Relaxed structures from a DFT study of interstitial F in amorphous In-Ga-Zn oxide (In:Ga:Zn = 4:2:3)

They can include metastable forms and reference structures, such as a clean host or a free molecule. Learned potentials proposed many of the starting structures, and made any amorphous part.

A periodic cell (FGa16In32O96Zn24, charge -1), relaxed in r2SCAN:
169
Lattice="13.0345 0 0 0 13.0345 0 0 0 13.0345" pbc="T T T"
Zn 8.833 0.093 0.009
In 11.727 2.653 0.012
In 12.613 6.376 0.171
O 10.765 7.643 0.346
In 8.278 4.202 0.41
O 12.938 4.352 0.587
O 5.687 0.463 0.725
O 0.054 1.159 0.678
O 7.545 8.522 0.742
O 8.057 11.568 0.879
O 6.301 3.492 0.987
Zn 8.992 7.196 1.046
In 3.474 5.955 1.088
Zn 1.595 8.752 1.387
In 11.926 12.527 1.439
O 8.361 1.424 1.468
Zn 11.44 9.074 1.534
O 4.937 9.963 1.524
Ga 6.592 1.758 1.605
O 3.016 0.803 1.651
F 5.371 7.049 1.707
O 12.56 10.598 1.706
In 6.094 11.705 1.696
O 12.983 7.697 1.795
Ga 1.294 1.134 2.02
O 11.135 2.923 2.054
O 8.695 5.489 2.079
O 2.129 10.331 2.264
O 3.454 4.354 2.371
O 2.632 7.348 2.364
Zn 6.553 8.86 2.467
Zn 5.265 3.953 2.613
Zn 9.048 11.14 2.629
Zn 12.688 3.732 2.742
O 9.933 9.403 2.673
In 9.775 1.693 2.976
O 10.38 12.672 2.988
O 0.412 12.851 3.067
O 5.704 1.974 3.236
O 1.137 2.518 3.211
O 7.212 10.68 3.24
Zn 4.076 0.816 3.307
Zn 3.707 10.477 3.306
Ga 0.747 11.004 3.276
O 4.874 12.073 3.46
Ga 7.739 5.761 3.599
In 0.187 6.986 3.722
O 7.334 7.59 3.7
O 6.257 4.76 4.042
O 0.512 4.99 4.005
Ga 3.26 7.667 4.044
In 2.495 4.026 4.189
O 8.533 2.883 4.286
O 4.466 8.976 4.438
In 10.706 9.336 4.579
O 12.65 10.188 4.586
O 11.463 7.363 4.718
Zn 6.17 11.219 4.747
Zn 0.969 1.278 4.813
O 10.966 1.8 4.801
O 2.18 11.025 4.784
O 2.974 0.963 4.887
O 3.373 6.042 4.936
O 1.562 7.956 4.883
In 6.531 2.615 5.081
O 8.527 5.823 5.29
O 9.88 11.143 5.292
In 11.185 12.779 5.263
Ga 9.977 3.24 5.401
O 4.231 3.396 5.362
O 11.088 4.706 5.464
Ga 7.581 7.94 5.492
Zn 3.302 12.25 5.699
Ga 10.242 6.437 5.767
O 1.418 3.082 5.867
In 5.147 5.336 5.869
O 0.054 0.088 5.991
O 9.364 8.334 5.995
In 1.187 9.681 5.994
O 7.021 9.727 5.961
O 6.972 0.863 6.209
In 12.991 4.469 6.297
O 4.996 11.426 6.331
O 6.114 7.207 6.444
In 5.029 9.168 6.586
Zn 2.485 6.754 6.679
In 3.168 2.139 6.764
O 6.523 3.899 6.761
In 8.663 10.678 6.869
O 2.944 8.713 7.044
O 9.309 3.223 7.136
O 10.349 0.092 7.233
Zn 8.143 5.079 7.182
O 0.839 6.03 7.323
O 2.917 0.046 7.488
In 8.552 1.147 7.625
O 3.934 5.691 7.636
O 9.8 6.207 7.582
O 0.464 10.541 7.732
In 5.671 12.893 7.69
In 0.982 12.545 7.774
O 4.894 1.867 8.055
O 12.234 3.841 8.209
O 7.797 12.145 8.202
Ga 9.943 7.899 8.406
O 11.782 7.963 8.541
O 9.284 9.665 8.521
Ga 6.118 3.333 8.56
Ga 10.483 3.594 8.583
O 2.347 2.768 8.668
O 7.077 5.159 8.839
O 5.158 9.211 8.757
Ga 11.224 0.366 8.855
Zn 2.909 4.66 8.981
O 13.01 0.721 9.13
O 7.338 2.033 9.142
In 3.057 8.901 9.132
In 5.297 6.276 9.197
Zn 12.851 9.457 9.171
O 10.206 1.826 9.287
Zn 0.499 2.897 9.346
In 0.061 6.415 9.294
O 5.171 12.384 9.659
Zn 3.738 1.868 9.759
O 4.8 4.126 9.754
O 1.223 8.139 9.829
O 10.765 11.989 9.903
O 9.659 4.29 10.005
O 3.612 7.081 10.045
O 2.448 10.708 10.005
In 8.802 11.24 9.985
O 1.329 4.867 10.1
O 9.42 7.463 10.133
Ga 6.077 9.14 10.349
In 8.282 5.763 10.493
O 6.615 7.328 10.487
Ga 3.592 12.013 10.52
Zn 6.433 0.445 10.679
In 8.754 2.431 10.767
O 2.643 0.575 10.889
O 12.342 9.765 11.044
O 7.223 10.383 10.982
O 8.247 0.302 11.181
O 12.18 6.608 11.216
Zn 0.678 0.671 11.263
O 5.109 1.701 11.265
O 0.099 2.555 11.317
In 10.847 8.286 11.341
Zn 2.305 7.383 11.408
O 7.32 3.832 11.509
Zn 1.162 10.383 11.575
Ga 11.421 11.438 11.578
O 9.878 10.212 11.764
In 5.229 3.75 11.895
O 5.038 8.893 11.897
O 0.168 12.008 11.906
In 1.475 4.078 12.066
O 3.961 11.72 12.333
O 3.228 3.111 12.513
O 9.756 2.957 12.563
O 4.809 5.702 12.553
O 8.128 6.14 12.573
O 2.314 9.13 12.616
In 6.228 7.235 12.668
Zn 8.169 10.031 12.724
In 3.789 0.936 12.776
O 1.789 6.145 12.795
O 10.728 12.767 12.808
Ga 4 9.979 12.951

A periodic cell (FGa16In32O96Zn24, charge -1), relaxed in HSE06:
169
Lattice="13.0345 0 0 0 13.0345 0 0 0 13.0345" pbc="T T T"
Zn 8.825 0.086 0.012
In 11.725 2.693 0.026
In 12.645 6.382 0.185
In 8.264 4.2 0.402
O 10.791 7.633 0.356
O 12.948 4.364 0.566
O 13.015 1.169 0.717
O 7.564 8.506 0.708
O 5.663 0.471 0.769
O 8.027 11.557 0.864
O 6.309 3.483 1
Zn 9.002 7.169 1.012
In 3.491 5.94 1.089
Zn 1.631 8.735 1.399
O 8.358 1.41 1.491
O 4.945 9.969 1.512
In 11.901 12.523 1.467
O 2.986 0.82 1.628
Ga 6.595 1.758 1.624
Zn 11.457 9.068 1.553
F 5.398 7.036 1.68
O 12.559 10.609 1.708
In 6.083 11.704 1.695
O 13.007 7.681 1.815
Ga 1.266 1.136 2.012
O 11.114 2.978 2.061
O 8.673 5.479 2.063
O 2.124 10.32 2.28
O 3.458 4.368 2.392
O 2.691 7.352 2.356
Zn 6.592 8.866 2.428
Zn 5.264 3.939 2.63
Zn 9.038 11.159 2.606
O 9.954 9.446 2.68
Zn 12.682 3.735 2.769
In 9.777 1.729 2.974
O 10.363 12.705 3.009
O 0.416 12.844 3.061
O 1.133 2.522 3.204
O 7.208 10.689 3.231
Zn 4.065 0.812 3.284
O 5.709 1.974 3.256
Zn 3.7 10.474 3.311
Ga 0.74 10.998 3.271
O 4.866 12.071 3.452
Ga 7.732 5.755 3.592
O 7.324 7.579 3.677
In 0.168 6.995 3.752
O 0.513 5.006 4.012
O 6.256 4.758 4.054
Ga 3.262 7.656 4.051
In 2.484 4.032 4.196
O 8.533 2.886 4.298
O 4.44 8.983 4.462
In 10.713 9.356 4.575
O 12.681 10.118 4.561
O 11.447 7.376 4.719
Zn 6.148 11.215 4.737
Zn 0.976 1.269 4.803
O 10.954 1.835 4.795
O 2.173 11.036 4.794
O 2.977 0.971 4.878
O 3.374 6.041 4.95
O 1.566 7.938 4.891
In 6.542 2.622 5.087
O 8.538 5.797 5.269
O 9.928 11.148 5.349
In 11.141 12.835 5.28
Ga 9.969 3.269 5.41
O 4.205 3.409 5.375
O 11.094 4.723 5.499
Ga 7.554 7.957 5.456
Zn 3.298 12.261 5.705
Ga 10.221 6.457 5.756
O 1.404 3.085 5.863
In 5.138 5.333 5.874
O 9.33 8.354 5.924
O 6.999 9.735 5.95
O 0.02 0.085 5.963
In 1.204 9.678 5.98
O 6.982 0.884 6.225
In 12.987 4.461 6.324
O 4.995 11.442 6.34
O 6.107 7.212 6.409
In 5.021 9.165 6.588
Zn 2.484 6.75 6.687
In 3.156 2.135 6.756
O 6.508 3.901 6.761
In 8.655 10.63 6.851
O 9.307 3.228 7.145
O 2.946 8.71 7.052
O 10.352 0.159 7.245
Zn 8.128 5.091 7.178
O 0.849 6.003 7.352
O 2.858 0.064 7.471
In 8.547 1.151 7.633
O 9.765 6.252 7.564
O 3.945 5.696 7.651
O 0.483 10.536 7.715
In 0.937 12.549 7.732
In 5.697 12.892 7.682
O 4.888 1.853 8.04
O 12.222 3.813 8.212
O 7.825 12.119 8.179
Ga 9.963 7.878 8.451
O 9.293 9.632 8.496
Ga 6.111 3.32 8.552
Ga 10.477 3.577 8.594
O 11.797 7.941 8.567
O 2.344 2.762 8.661
O 5.161 9.233 8.746
O 7.068 5.155 8.843
Ga 11.206 0.376 8.878
Zn 2.905 4.638 8.963
O 12.996 0.701 9.12
O 7.337 2.031 9.135
In 3.072 8.907 9.128
In 5.287 6.241 9.228
Zn 12.866 9.45 9.159
O 10.2 1.833 9.321
In 0.096 6.428 9.319
Zn 0.5 2.907 9.357
O 5.169 12.409 9.64
Zn 3.738 1.844 9.745
O 4.801 4.11 9.753
O 1.248 8.143 9.826
In 8.82 11.185 9.948
O 10.744 11.99 9.907
O 9.645 4.292 10
O 2.481 10.693 10.023
O 1.339 4.866 10.108
O 3.643 7.116 10.06
O 9.446 7.443 10.167
Ga 6.077 9.126 10.333
In 8.279 5.759 10.485
O 6.616 7.32 10.474
Ga 3.608 12.012 10.52
Zn 6.433 0.457 10.672
In 8.746 2.438 10.78
O 2.654 0.564 10.895
O 7.234 10.372 10.938
O 12.346 9.763 11.035
O 8.236 0.349 11.204
Zn 0.678 0.662 11.221
O 12.224 6.625 11.238
O 5.101 1.7 11.276
O 0.112 2.554 11.332
Zn 2.328 7.396 11.421
In 10.876 8.275 11.359
O 7.309 3.819 11.516
Zn 1.167 10.39 11.57
Ga 11.416 11.424 11.577
O 9.879 10.179 11.731
In 5.225 3.74 11.895
O 5.069 8.896 11.899
O 0.158 12.013 11.881
In 1.484 4.079 12.067
O 3.99 11.721 12.325
O 3.229 3.116 12.513
O 9.759 2.974 12.569
O 4.822 5.689 12.554
O 8.117 6.122 12.555
O 2.331 9.139 12.621
In 6.233 7.226 12.652
Zn 8.167 10.034 12.695
In 3.79 0.937 12.776
O 1.813 6.141 12.801
O 10.706 12.683 12.841
Ga 4.018 9.981 12.938
